Relaxed structures from a DFT study of O at the asymmetric 35.4° grain boundary (1 -4 1)/(-11 -4 5) (Σ27) in fcc Cu

They can include metastable forms and reference structures, such as a clean host or a free molecule. Learned potentials proposed many of the starting structures, and made any amorphous part.

A form of the boundary (Cu224O16), relaxed in r2SCAN:
240
Lattice="7.5851 0 -0.006 2.5284 10.727 -0.0074 0.4739 -3.9831 33.6491" pbc="T T T"
Cu 3.793 0 0
Cu 6.321 0.005 0.004
Cu 3.765 10.705 -0.006
Cu 2.517 6.548 0.428
Cu 5.037 6.555 0.419
Cu 7.569 6.553 0.405
Cu 1.283 2.377 0.845
Cu 3.826 2.383 0.854
Cu 6.335 2.39 0.861
Cu 5.033 8.929 1.245
Cu 2.513 8.926 1.251
Cu 7.573 8.935 1.262
Cu 1.264 4.758 1.694
Cu 3.818 4.768 1.696
Cu 6.315 4.776 1.692
Cu 2.543 0.584 2.097
Cu 5.078 0.598 2.115
Cu 7.598 0.58 2.101
Cu 3.776 7.141 2.541
Cu 6.279 7.138 2.517
Cu 8.801 7.136 2.522
Cu 2.585 2.964 2.921
Cu 7.584 2.962 2.932
Cu 5.104 3.015 3.022
Cu 6.308 9.511 3.326
Cu 3.779 9.502 3.363
Cu 8.863 9.519 3.385
Cu 7.527 5.349 3.791
Cu 2.544 5.353 3.777
Cu 5.056 5.388 3.902
Cu 1.301 1.168 4.188
Cu 3.855 1.216 4.217
Cu 6.362 1.167 4.237
Cu 2.472 7.727 4.591
Cu 7.455 7.707 4.646
Cu 4.972 7.714 4.725
Cu 1.29 3.541 4.9
Cu 3.868 3.573 5.103
Cu 6.373 3.571 5.174
Cu 2.584 -0.561 5.332
Cu 7.601 10.066 5.415
Cu 10.178 10.03 5.555
Cu 8.722 5.947 5.766
Cu 3.652 5.867 5.985
Cu 7.717 1.707 6.234
Cu 6.223 5.977 6.224
Cu 5.116 1.634 6.342
Cu 2.554 1.915 6.313
Cu 8.739 8.323 6.671
Cu 6.203 8.449 6.745
O 3.089 3.844 6.985
O 6.919 4.272 7.004
O 2.164 6.695 7.236
Cu 8.779 3.971 7.324
O 3.235 9.553 7.47
Cu 2.219 -0.082 7.688
O 6.515 1.508 7.75
O 4.846 6.156 7.727
Cu 3.97 7.826 7.65
O 3.702 1.114 7.825
Cu 4.692 -0.451 8.116
O 8.279 8.837 8.493
Cu 6.228 3.353 8.61
Cu 3.967 4.492 8.633
Cu 8.327 1.798 8.653
Cu 1.912 5.975 8.978
Cu 7.339 7.293 9.12
Cu 5.368 8.819 9.35
Cu 0.606 -0.65 9.427
Cu 6.158 0.901 9.619
Cu 3.96 2.153 9.562
Cu 1.92 3.592 9.818
Cu 5.256 6.293 9.834
Cu 7.429 4.985 9.943
Cu 3.224 7.733 10.261
Cu 8.654 9.164 10.404
Cu 4.03 -0.165 10.608
Cu 1.907 1.165 10.667
Cu 7.416 2.632 10.818
Cu 5.253 3.941 10.799
Cu 3.203 5.345 11.009
Cu 8.681 6.741 11.2
Cu 6.536 8.098 11.364
Cu 1.91 -1.188 11.52
Cu 7.389 0.199 11.645
Cu 5.28 1.608 11.781
Cu 3.189 2.949 11.87
Cu 8.677 4.375 12.065
Cu 6.516 5.729 12.111
Cu 4.45 7.114 12.3
Cu 9.917 8.531 12.474
Cu 5.287 -0.815 12.642
Cu 3.17 0.596 12.794
Cu 1.07 1.984 12.918
Cu 6.542 3.378 13.022
Cu 4.441 4.731 13.132
Cu 2.355 6.14 13.303
Cu 7.815 7.517 13.442
Cu 5.704 8.922 13.604
Cu 1.064 -0.401 13.757
Cu 6.543 0.991 13.885
Cu 4.439 2.371 14.022
Cu 2.345 3.758 14.143
Cu 7.808 5.156 14.27
Cu 5.705 6.529 14.397
Cu 3.602 7.935 14.563
Cu 6.546 -1.4 14.732
Cu 4.439 -0.011 14.882
Cu 2.326 1.383 15.026
Cu 7.806 2.776 15.148
Cu 5.7 4.157 15.271
Cu 3.604 5.546 15.404
Cu 9.081 6.938 15.549
Cu 6.967 8.325 15.697
Cu 2.329 -1.002 15.852
Cu 7.8 0.391 15.997
Cu 5.698 1.78 16.131
Cu 3.596 3.166 16.261
Cu 9.076 4.554 16.383
Cu 6.967 5.942 16.519
Cu 4.863 7.335 16.662
Cu 10.337 8.727 16.81
Cu 5.698 -0.608 16.986
Cu 3.594 0.785 17.128
Cu 1.485 2.173 17.264
Cu 6.965 3.561 17.386
Cu 4.863 4.947 17.516
Cu 2.761 6.336 17.651
Cu 8.232 7.729 17.795
Cu 3.594 -1.598 17.95
Cu 1.48 -0.211 18.099
Cu 6.956 1.181 18.243
Cu 4.861 2.57 18.377
Cu 2.755 3.951 18.5
Cu 8.235 5.344 18.621
Cu 6.122 6.738 18.766
Cu 4.015 8.127 18.916
Cu 6.958 -1.208 19.085
Cu 4.855 0.198 19.25
Cu 2.753 1.571 19.378
Cu 8.216 2.969 19.505
Cu 6.122 4.356 19.626
Cu 4.018 5.736 19.763
Cu 9.496 7.128 19.891
Cu 4.857 -2.195 20.043
Cu 2.746 -0.79 20.205
Cu 8.206 0.587 20.345
Cu 6.119 1.996 20.515
Cu 4.019 3.349 20.625
Cu 9.491 4.743 20.73
Cu 7.39 6.132 20.853
Cu 5.273 7.543 21.006
Cu 0.644 -1.804 21.173
Cu 6.11 -0.387 21.348
Cu 4.044 0.998 21.536
Cu 1.883 2.352 21.582
Cu 7.372 3.778 21.777
Cu 5.281 5.119 21.867
Cu 3.172 6.528 22.002
Cu 8.651 7.915 22.127
Cu 4.025 -1.371 22.283
Cu 1.88 -0.014 22.448
Cu 7.357 1.382 22.639
Cu 5.307 2.786 22.848
Cu 3.145 4.095 22.83
Cu 8.653 5.562 22.981
Cu 6.53 6.893 23.039
Cu 1.907 -2.437 23.244
Cu 7.336 -1.006 23.386
Cu 3.132 1.742 23.704
Cu 5.305 0.434 23.814
Cu 8.641 3.135 23.83
Cu 4.402 5.826 24.028
Cu 6.6 4.574 24.086
Cu 9.954 7.377 24.221
Cu 5.193 -2.092 24.298
Cu 3.222 -0.566 24.528
Cu 8.648 0.752 24.669
Cu 6.593 2.235 25.014
Cu 4.332 3.374 25.037
Cu 2.233 4.929 24.994
O 2.281 -2.11 25.155
Cu 5.868 7.178 25.532
O 6.859 5.613 25.823
O 5.715 0.571 25.92
O 4.046 5.219 25.898
Cu 6.591 -1.099 25.997
Cu 8.342 6.809 25.959
O 7.325 -2.826 26.177
Cu 1.782 2.756 26.323
O 8.397 0.032 26.411
O 3.642 2.455 26.643
O 7.471 2.883 26.662
Cu 4.358 -1.722 26.902
Cu 1.822 -1.596 26.976
Cu 8.006 4.812 27.334
Cu 5.445 5.094 27.305
Cu 4.338 0.75 27.424
Cu 2.843 5.02 27.413
Cu 6.909 0.86 27.662
Cu 1.839 0.78 27.881
Cu 7.968 -3.303 28.087
Cu 2.959 -3.339 28.233
Cu 7.977 7.288 28.315
Cu 4.187 3.156 28.473
Cu 6.692 3.154 28.545
Cu 9.271 3.186 28.748
Cu 5.588 -0.987 28.923
Cu 3.105 -0.98 29.001
Cu 8.088 -1 29.056
Cu 6.705 5.511 29.43
Cu 4.199 5.56 29.411
Cu 9.259 5.559 29.46
Cu 5.504 1.339 29.745
Cu 3.033 1.378 29.857
Cu 8.017 1.374 29.87
Cu 1.697 -2.792 30.262
Cu 4.252 -2.784 30.321
Cu 6.782 -2.775 30.285
Cu 5.456 3.712 30.626
Cu 2.976 3.765 30.716
Cu 7.976 3.763 30.727
Cu 1.76 -0.409 31.125
Cu 4.282 -0.411 31.13
Cu 6.785 -0.414 31.106
Cu 2.962 6.147 31.546
Cu 5.483 6.129 31.532
Cu 8.018 6.143 31.55
Cu 4.245 1.951 31.956
Cu 6.742 1.959 31.951
Cu 9.297 1.969 31.953
Cu 2.987 -2.208 32.385
Cu 5.527 -2.202 32.403
Cu 8.047 -2.199 32.397
Cu 4.226 4.337 32.786
Cu 6.734 4.344 32.793
Cu 9.278 4.35 32.802
Cu 2.992 0.174 33.243
Cu 5.524 0.172 33.228
Cu 8.043 0.179 33.22

A form of the boundary (Cu226O16), relaxed in r2SCAN:
242
Lattice="7.5851 0 0.0014 2.5284 10.727 0.0049 -0.4558 -4.0379 34.0254" pbc="T T T"
Cu 1.271 0.012 0
Cu 3.793 0 0
Cu 2.531 6.557 0.429
Cu 5.055 6.56 0.432
Cu 7.589 6.56 0.425
Cu 1.261 2.373 0.837
Cu 3.794 2.372 0.839
Cu 6.31 2.376 0.843
Cu 2.534 8.944 1.265
Cu 5.056 8.939 1.271
Cu 7.595 8.943 1.287
Cu 1.268 4.756 1.669
Cu 3.797 4.756 1.668
Cu 6.317 4.761 1.667
Cu 2.524 0.591 2.119
Cu 5.065 0.588 2.12
Cu 7.586 0.592 2.117
Cu 6.325 7.137 2.519
Cu 3.788 7.153 2.527
Cu 8.856 7.158 2.532
Cu 2.532 2.963 2.931
Cu 7.555 2.96 2.93
Cu 5.061 2.974 2.978
Cu 3.789 9.529 3.396
Cu 6.315 9.519 3.361
Cu 8.893 9.541 3.413
Cu 7.6 5.349 3.745
Cu 5.048 5.333 3.782
Cu 2.551 5.358 3.77
Cu 3.805 1.202 4.226
Cu 1.24 1.185 4.254
Cu 6.324 1.17 4.269
Cu 5.016 7.688 4.632
Cu 7.587 7.756 4.624
Cu 2.549 7.754 4.661
Cu 1.224 3.568 4.944
Cu 3.804 3.533 5.067
Cu 6.301 3.526 5.132
Cu 2.564 -0.56 5.404
Cu 5.057 -0.632 5.44
Cu 0.069 -0.659 5.638
Cu 6.364 5.931 5.779
Cu 8.865 5.992 5.79
Cu 3.821 5.783 5.941
Cu 7.594 1.744 6.348
Cu 2.456 1.958 6.326
Cu 4.976 1.637 6.36
Cu 6.246 8.366 6.599
Cu 8.748 8.468 6.824
O 2.969 3.988 7.003
O 6.72 4.372 7.042
Cu 8.629 4.015 7.401
O 1.739 6.688 7.531
O 2.9 9.529 7.584
Cu 1.783 -0.003 7.713
O 6.238 1.597 7.833
O 3.305 1.133 7.927
Cu 3.47 7.206 7.912
Cu 5.642 5.639 8.066
O 5.287 7.593 8.093
Cu 4.277 -0.425 8.201
O 7.819 8.836 8.573
Cu 5.764 3.3 8.737
Cu 7.947 1.847 8.809
Cu 3.52 4.515 8.817
Cu 9.034 5.933 9.243
Cu 6.943 7.291 9.418
Cu 0.178 -0.654 9.501
Cu 4.841 8.833 9.557
Cu 5.742 0.894 9.719
Cu 3.512 2.119 9.686
Cu 1.484 3.584 10.01
Cu 6.946 4.951 10.175
Cu 4.784 6.279 10.321
Cu 2.746 7.727 10.477
Cu 8.212 9.168 10.508
Cu 3.597 -0.181 10.743
Cu 1.476 1.145 10.821
Cu 6.979 2.597 10.985
Cu 4.795 3.892 10.967
Cu 2.732 5.322 11.247
Cu 8.212 6.743 11.437
Cu 6.085 8.127 11.595
Cu 1.452 -1.188 11.691
Cu 6.945 0.177 11.775
Cu 4.84 1.578 11.921
Cu 2.749 2.917 12.049
Cu 8.225 4.351 12.261
Cu 6.087 5.724 12.383
Cu 3.983 7.129 12.545
Cu 9.453 8.535 12.663
Cu 4.849 -0.819 12.804
Cu 2.731 0.571 12.959
Cu 8.213 1.955 13.086
Cu 6.094 3.355 13.191
Cu 3.994 4.718 13.325
Cu 1.894 6.132 13.514
Cu 7.363 7.519 13.666
Cu 5.251 8.922 13.81
Cu 0.612 -0.414 13.93
Cu 6.099 0.974 14.047
Cu 3.999 2.352 14.192
Cu 1.899 3.739 14.326
Cu 7.363 5.137 14.483
Cu 5.249 6.523 14.619
Cu 3.142 7.931 14.769
Cu 6.093 -1.409 14.92
Cu 3.996 -0.022 15.057
Cu 1.884 1.369 15.2
Cu 7.359 2.759 15.323
Cu 5.252 4.141 15.458
Cu 3.152 5.531 15.601
Cu 8.63 6.925 15.755
Cu 6.515 8.317 15.898
Cu 1.878 -1.01 16.039
Cu 7.354 0.381 16.172
Cu 5.253 1.768 16.311
Cu 3.149 3.153 16.448
Cu 8.63 4.539 16.583
Cu 6.515 5.929 16.724
Cu 4.409 7.322 16.864
Cu -0.225 -2.012 17.014
Cu 5.255 -0.619 17.163
Cu 3.149 0.774 17.303
Cu 1.034 2.164 17.444
Cu 6.515 3.551 17.579
Cu 4.411 4.936 17.716
Cu 2.31 6.322 17.855
Cu 7.786 7.713 17.988
Cu 3.149 -1.613 18.129
Cu 1.035 -0.222 18.272
Cu 6.512 1.172 18.426
Cu 4.412 2.562 18.569
Cu 2.306 3.944 18.704
Cu 7.78 5.334 18.827
Cu 5.669 6.725 18.97
Cu 3.571 8.112 19.107
Cu 6.522 -1.227 19.258
Cu 4.415 0.18 19.408
Cu 2.301 1.566 19.544
Cu 7.765 2.964 19.701
Cu 5.665 4.351 19.835
Cu 3.565 5.729 19.98
Cu 9.052 7.118 20.097
Cu 4.413 -2.219 20.218
Cu 2.302 -0.815 20.361
Cu 7.77 0.571 20.513
Cu 5.67 1.986 20.702
Cu 3.57 3.349 20.836
Cu 1.451 4.748 20.941
Cu 6.933 6.132 21.068
Cu 4.815 7.523 21.223
Cu 0.211 -1.832 21.364
Cu 5.681 -0.425 21.482
Cu 3.577 0.979 21.644
Cu 1.439 2.352 21.766
Cu 6.915 3.786 21.978
Cu 4.824 5.125 22.106
Cu 2.719 6.526 22.252
Cu 8.212 7.891 22.336
Cu 3.58 -1.424 22.433
Cu 1.452 -0.04 22.59
Cu 6.932 1.381 22.78
Cu 2.685 4.106 23.042
Cu 4.87 2.811 23.06
Cu 8.189 5.558 23.206
Cu 6.068 6.884 23.284
Cu 1.452 -2.465 23.519
Cu 6.918 -1.024 23.55
Cu 4.88 0.425 23.706
Cu 2.719 1.752 23.852
Cu 8.18 3.119 24.017
Cu 6.153 4.584 24.341
Cu 3.922 5.809 24.308
Cu 4.823 -2.13 24.47
Cu 9.487 7.357 24.526
Cu 2.721 -0.588 24.609
Cu 0.631 0.77 24.784
Cu 6.145 2.188 25.21
Cu 1.717 4.856 25.218
Cu 3.9 3.404 25.29
O 1.845 -2.133 25.455
Cu 5.387 7.128 25.826
O 4.377 -0.89 25.934
Cu 4.022 1.064 25.961
Cu 6.194 -0.503 26.115
O 6.359 5.57 26.1
O 3.427 5.106 26.194
Cu 7.881 6.707 26.314
O 6.764 -2.826 26.443
O 7.925 0.015 26.496
Cu 1.035 2.688 26.626
O 2.944 2.332 26.985
O 6.695 2.715 27.024
Cu 0.916 -1.765 27.203
Cu 3.418 -1.663 27.428
Cu 7.209 4.746 27.701
Cu 2.07 4.959 27.679
Cu 4.688 5.066 27.667
Cu 5.843 0.921 28.086
Cu 0.799 0.711 28.237
Cu 3.3 0.772 28.248
Cu 7.067 -3.365 28.385
Cu 2.079 -3.392 28.582
Cu 7.1 7.263 28.624
Cu 3.363 3.178 28.895
Cu 5.86 3.17 28.96
Cu 8.44 3.135 29.083
Cu 2.077 -1.052 29.404
Cu 7.115 -1.051 29.366
Cu 4.648 -0.985 29.395
Cu 3.34 5.533 29.758
Cu 5.859 5.501 29.801
Cu 8.424 5.518 29.773
Cu 4.616 1.37 30.245
Cu 7.114 1.345 30.257
Cu 2.064 1.354 30.282
Cu 0.771 -2.838 30.614
Cu 5.875 -2.825 30.631
Cu 3.349 -2.816 30.666
Cu 4.603 3.729 31.049
Cu 2.109 3.743 31.097
Cu 7.132 3.74 31.097
Cu 0.808 -0.454 31.495
Cu 3.34 -0.433 31.508
Cu 5.876 -0.45 31.5
Cu 2.078 6.112 31.91
Cu 4.599 6.115 31.907
Cu 7.14 6.112 31.908
Cu 3.348 1.942 32.36
Cu 5.868 1.947 32.359
Cu 8.396 1.947 32.358
Cu 2.069 -2.24 32.74
Cu 4.608 -2.235 32.757
Cu 7.13 -2.241 32.762
Cu 3.354 4.327 33.184
Cu 5.87 4.331 33.188
Cu 8.403 4.33 33.19
Cu 2.076 0.143 33.602
Cu 4.61 0.143 33.596
Cu 7.134 0.146 33.598
Cu 5.865 -4.036 34.023

A form of the boundary (Cu228O16), relaxed in r2SCAN:
244
Lattice="7.5851 0 -0.0034 2.5284 10.727 0.0016 1.014 -3.7342 34.4234" pbc="T T T"
Cu 3.793 0 0
Cu 6.305 0.016 -0.003
Cu 3.793 10.72 0.004
Cu 2.519 6.557 0.414
Cu 5.056 6.563 0.449
Cu 7.582 6.556 0.424
Cu 3.8 2.376 0.844
Cu 6.321 2.384 0.841
Cu 1.283 2.378 0.854
Cu 2.515 8.941 1.258
Cu 5.061 8.935 1.273
Cu 7.59 8.944 1.265
Cu 1.263 4.763 1.692
Cu 3.8 4.76 1.659
Cu 6.309 4.761 1.673
Cu 2.543 0.58 2.115
Cu 5.075 0.593 2.11
Cu 7.592 0.593 2.106
Cu 3.76 7.142 2.522
Cu 6.341 7.146 2.545
Cu 8.836 7.143 2.531
Cu 7.584 2.963 2.92
Cu 2.575 2.969 2.961
Cu 5.057 2.963 2.971
Cu 3.78 9.526 3.363
Cu 6.359 9.516 3.388
Cu 8.866 9.539 3.409
Cu 2.521 5.329 3.778
Cu 5.022 5.337 3.768
Cu 7.574 5.336 3.804
Cu 1.275 1.191 4.217
Cu 3.825 1.176 4.233
Cu 6.364 1.182 4.261
Cu 2.537 7.728 4.62
Cu 5.031 7.733 4.566
Cu 7.578 7.717 4.682
Cu 1.276 3.524 4.957
Cu 6.339 3.557 5.026
Cu 3.803 3.596 5.176
Cu 5.12 10.107 5.423
Cu 7.618 -0.509 5.519
Cu 7.629 10.088 5.52
Cu 6.169 5.966 5.779
Cu 3.72 6.001 5.9
O 8.913 7.114 6.085
Cu 2.491 1.778 6.231
Cu 5.115 1.766 6.307
Cu 7.588 1.937 6.51
Cu 8.396 5.355 6.559
O 3.893 9.436 6.838
O 3.787 4.461 7.149
Cu 5.039 7.996 7.164
O 7.55 3.891 7.41
Cu 2.525 8.007 7.418
O 7.534 9.388 7.383
Cu 5.629 4.046 7.479
O 6.259 6.692 7.579
Cu 3.765 0.016 7.69
Cu 6.331 -0.081 7.876
O 3.014 1.697 8.071
O 7.773 1.027 8.235
Cu 2.74 5.695 8.284
Cu 7.936 7.447 8.308
Cu 1.207 -0.69 8.734
Cu 4.907 1.934 8.951
Cu 2.721 3.382 9.018
Cu 8.089 4.664 9.12
Cu 5.936 6.124 9.385
Cu 3.863 7.568 9.506
Cu 9.362 8.871 9.726
Cu 4.763 -0.487 9.895
Cu 2.655 0.928 9.947
Cu 8.006 2.194 9.853
Cu 5.982 3.726 10.169
Cu 3.892 5.124 10.371
Cu 9.304 6.478 10.359
Cu 7.238 7.884 10.66
Cu 5.132 9.287 10.734
Cu 8.095 -0.085 10.981
Cu 5.994 1.32 11.061
Cu 3.909 2.727 11.163
Cu 1.744 4.06 11.194
Cu 7.248 5.486 11.407
Cu 5.136 6.893 11.597
Cu 3.041 8.254 11.77
Cu 5.986 -1.065 11.936
Cu 3.865 0.339 12.047
Cu 1.757 1.727 12.117
Cu 7.268 3.087 12.229
Cu 5.159 4.499 12.438
Cu 3.004 5.875 12.554
Cu 8.517 7.259 12.712
Cu 6.39 8.669 12.87
Cu 1.77 -0.669 13.046
Cu 7.243 0.73 13.171
Cu 5.142 2.121 13.297
Cu 3.027 3.502 13.384
Cu 8.506 4.871 13.51
Cu 6.414 6.278 13.689
Cu 4.298 7.66 13.849
Cu 9.774 9.062 14.002
Cu 5.127 -0.263 14.152
Cu 3.021 1.131 14.267
Cu 8.51 2.508 14.391
Cu 6.416 3.89 14.52
Cu 4.296 5.284 14.659
Cu 9.77 6.667 14.814
Cu 7.667 8.072 14.959
Cu 3.027 -1.263 15.121
Cu 0.916 0.133 15.274
Cu 6.395 1.525 15.409
Cu 4.289 2.91 15.53
Cu 2.185 4.29 15.644
Cu 7.671 5.678 15.786
Cu 5.565 7.073 15.941
Cu 3.449 8.464 16.092
Cu 6.396 -0.862 16.241
Cu 4.282 0.533 16.389
Cu 2.179 1.919 16.523
Cu 7.666 3.302 16.651
Cu 5.561 4.686 16.769
Cu 3.455 6.074 16.909
Cu 8.929 7.47 17.06
Cu 4.292 -1.863 17.212
Cu 2.183 -0.468 17.365
Cu 7.657 0.928 17.516
Cu 5.551 2.315 17.656
Cu 3.446 3.699 17.774
Cu 8.934 5.083 17.902
Cu 6.83 6.469 18.036
Cu 4.716 7.864 18.183
Cu 7.663 -1.462 18.333
Cu 5.547 -0.071 18.484
Cu 3.442 1.324 18.638
Cu 8.927 2.711 18.781
Cu 6.824 4.092 18.895
Cu 4.717 5.476 19.016
Cu 10.196 6.869 19.151
Cu 8.085 8.264 19.304
Cu 3.445 -1.07 19.466
Cu 1.342 0.334 19.611
Cu 6.816 1.718 19.766
Cu 4.696 3.111 19.905
Cu 2.602 4.493 20.034
Cu 8.091 5.87 20.158
Cu 5.986 7.265 20.273
Cu 1.338 -2.06 20.423
Cu 6.814 -0.658 20.576
Cu 4.698 0.724 20.736
Cu 2.606 2.13 20.915
Cu 8.085 3.5 21.041
Cu 5.97 4.881 21.128
Cu 3.869 6.271 21.253
Cu 9.342 7.671 21.379
Cu 4.723 -1.668 21.555
Cu 2.595 -0.257 21.713
Cu 8.109 1.127 21.871
Cu 5.954 2.503 21.987
Cu 3.844 3.915 22.196
Cu 9.356 5.274 22.307
Cu 7.247 6.663 22.378
Cu 5.126 8.067 22.489
Cu 8.071 -1.253 22.655
Cu 5.976 0.109 22.828
Cu 3.865 1.516 23.018
Cu 9.368 2.941 23.231
Cu 7.204 4.274 23.262
Cu 5.118 5.682 23.364
Cu 3.017 7.086 23.444
Cu 5.98 -2.286 23.691
Cu 3.874 -0.883 23.765
Cu 1.808 0.523 24.066
Cu 7.221 1.878 24.054
Cu 5.13 3.275 24.256
Cu 8.457 6.074 24.478
Cu 6.349 7.489 24.529
Cu 3.106 4.807 24.572
Cu 1.75 -1.869 24.699
Cu 7.249 -0.566 24.919
Cu 5.177 0.877 25.039
Cu 3.023 2.337 25.305
Cu 8.391 3.619 25.406
Cu 6.205 5.067 25.474
Cu 9.906 7.691 25.691
Cu 3.176 -0.445 26.117
Cu 8.373 1.306 26.141
O 3.339 5.975 26.19
O 8.099 5.305 26.354
Cu 4.781 7.083 26.549
Cu 7.347 6.986 26.734
O 4.853 0.31 26.845
Cu 5.484 2.955 26.945
O 3.578 -2.386 27.041
Cu 8.588 -1.005 27.007
O 3.563 3.111 27.015
Cu 6.073 -0.995 27.261
O 7.326 2.54 27.276
O 7.22 -2.435 27.587
Cu 2.716 1.647 27.866
Cu 3.524 5.065 27.915
Cu 5.998 5.236 28.118
Cu 8.622 5.224 28.194
O 2.199 -0.113 28.339
Cu 7.392 1.001 28.525
Cu 4.944 1.036 28.645
Cu 3.483 -3.087 28.905
Cu 3.495 7.51 28.905
Cu 5.992 -3.105 29.002
Cu 7.309 3.406 29.249
Cu 4.774 3.445 29.399
Cu 9.837 3.478 29.468
Cu 3.534 -0.715 29.743
Cu 8.575 -0.726 29.804
Cu 6.081 -0.732 29.859
Cu 4.749 5.82 30.164
Cu 7.287 5.825 30.192
Cu 9.837 5.811 30.208
Cu 3.538 1.665 30.621
Cu 8.591 1.673 30.647
Cu 6.09 1.664 30.657
Cu 2.247 -2.537 31.016
Cu 4.754 -2.514 31.037
Cu 7.332 -2.524 31.062
Cu 3.528 4.039 31.504
Cu 6.055 4.039 31.454
Cu 8.537 4.033 31.464
Cu 2.276 -0.142 31.894
Cu 4.771 -0.144 31.879
Cu 7.352 -0.14 31.902
Cu 3.52 6.408 32.319
Cu 6.038 6.409 32.315
Cu 8.57 6.422 32.31
Cu 9.849 2.238 32.732
Cu 4.803 2.24 32.751
Cu 7.313 2.242 32.765
Cu 3.522 -1.943 33.16
Cu 6.051 -1.934 33.152
Cu 8.598 -1.939 33.167
Cu 4.791 4.617 33.584
Cu 7.312 4.625 33.58
Cu 9.83 4.623 33.571
Cu 3.53 0.446 34
Cu 6.056 0.438 33.976
Cu 8.593 0.445 34.011
